Relaxed point defects in MnSiO3 (C2/c)

Each is one defect in a periodic cell, named by the atoms that it adds and removes. Nearby atoms may have rearranged, and its site needn't be the most stable one. Unless it was free, the lattice is the bulk crystal's, which may come from another functional.

One O vacancy (Mn24O71Si24), relaxed in r2SCAN+U:
119
Lattice="-1.7751 9.2529 5.0599 4.5911 9.2529 15.1892 13.4668 -9.2529 -10.1106" pbc="T T T"
Mn 13.084 -8.191 -8.791
O 10.717 -2.448 -5.683
O 13.277 -4.726 -5.452
O 10.187 -4.898 -4.998
O 12.604 -0.746 -4.157
Mn 6.271 -3.706 -3.832
Si 8.292 -0.771 -3.812
Mn 11.215 -2.351 -3.703
O 9.822 -0.814 -3.271
O 7.34 -0.27 -2.553
O 6.829 2.174 -1.865
O 11.797 -2.381 -1.718
O 11.726 0.833 -1.651
Si 7.404 0.793 -1.281
Mn 10.312 -0.936 -1.185
Mn 10.331 2.417 -1.161
Si 13.234 0.791 -1.052
O 8.936 0.847 -0.743
O 6.456 0.295 -0.02
O 13.263 0.02 0.408
O 3.373 0.082 0.416
O 15.837 -2.137 0.69
O 10.916 2.376 0.834
O 5.93 3.806 0.787
O 10.807 -0.832 0.912
Si 1.527 3.614 1.1
Si 11.555 3.822 1.11
Mn 4.54 2.232 1.215
Mn 9.428 0.938 1.35
Si 7.463 3.855 1.323
Si 12.327 -0.814 1.471
O 3.083 3.727 1.654
O 13.073 3.82 1.676
O 8.046 2.475 1.9
O 0.678 4.674 2.111
O 10.622 4.694 2.149
O 15.52 -0.238 2.536
O 7.526 4.92 2.594
O 12.385 -0.062 2.947
O 5.05 2.169 3.198
O 14.971 2.196 3.224
O 5.038 5.456 3.306
O 0.102 6.846 3.341
O 9.932 0.81 3.433
Si 0.741 5.394 3.602
Si 10.665 5.431 3.632
Mn 3.629 3.674 3.733
Mn 3.638 7.016 3.74
Si 15.568 0.827 3.809
Mn 13.559 3.702 3.768
Si 6.569 5.415 3.85
Mn 8.552 2.407 3.883
Si 11.451 0.802 3.994
O 2.257 5.418 4.18
O 12.181 5.456 4.206
O 12.095 2.24 4.289
O 17.103 0.916 4.358
O 7.145 6.793 4.438
O 9.732 4.561 4.675
O 6.638 4.347 5.121
O 4.136 7.103 5.719
O 4.16 3.794 5.836
O 9.145 2.385 5.873
O 14.076 3.794 5.86
Si 9.784 3.828 6.161
Mn 12.681 2.225 6.282
Mn 2.75 5.571 6.272
Mn 12.68 5.581 6.298
Si 4.731 8.473 6.306
Si 5.688 3.852 6.382
Si 15.608 3.861 6.391
Mn 7.651 6.828 6.432
Si 0.659 8.472 6.518
O 11.3 3.819 6.73
O 1.275 7.023 6.802
O 11.191 7.001 6.842
O 6.261 8.41 6.848
O 16.223 2.493 6.97
O 8.838 4.688 7.196
O 5.738 4.937 7.641
O 3.786 8.974 7.57
O 15.66 4.929 7.661
O 0.715 9.198 8.007
O 3.257 5.484 8.366
O 13.183 5.482 8.392
O 8.196 6.804 8.448
Si 8.85 5.362 8.713
Mn 11.804 3.693 8.821
Mn 1.868 7.05 8.807
Mn 11.747 7.012 8.835
Si 3.854 10.045 8.839
Si 4.788 5.431 8.903
Si 14.716 5.429 8.926
Mn 6.769 8.311 8.94
O 10.367 5.407 9.285
O 5.384 10.096 9.38
O 0.409 11.475 9.379
O 5.364 6.805 9.497
O 2.909 9.55 10.104
O 12.837 9.56 10.113
O 9.726 9.315 10.538
O 12.281 7.107 10.801
O 7.266 8.447 11.028
Si 2.974 8.487 11.379
Mn 1.005 11.49 11.353
Mn 5.903 6.835 11.473
Mn 5.882 10.21 11.477
Si 8.787 8.458 11.583
O 9.428 7.02 11.883
O 4.508 8.423 11.912
O 4.506 11.741 12.047
O 8.828 9.196 13.067
O 6.382 10.116 13.588
Mn 5.045 11.734 14.045
Si 7.916 10.068 14.117
O 8.573 11.497 14.4
O 6.142 13.654 14.753
O 3.076 13.612 15.231
Mn 3.24 17.572 19.052
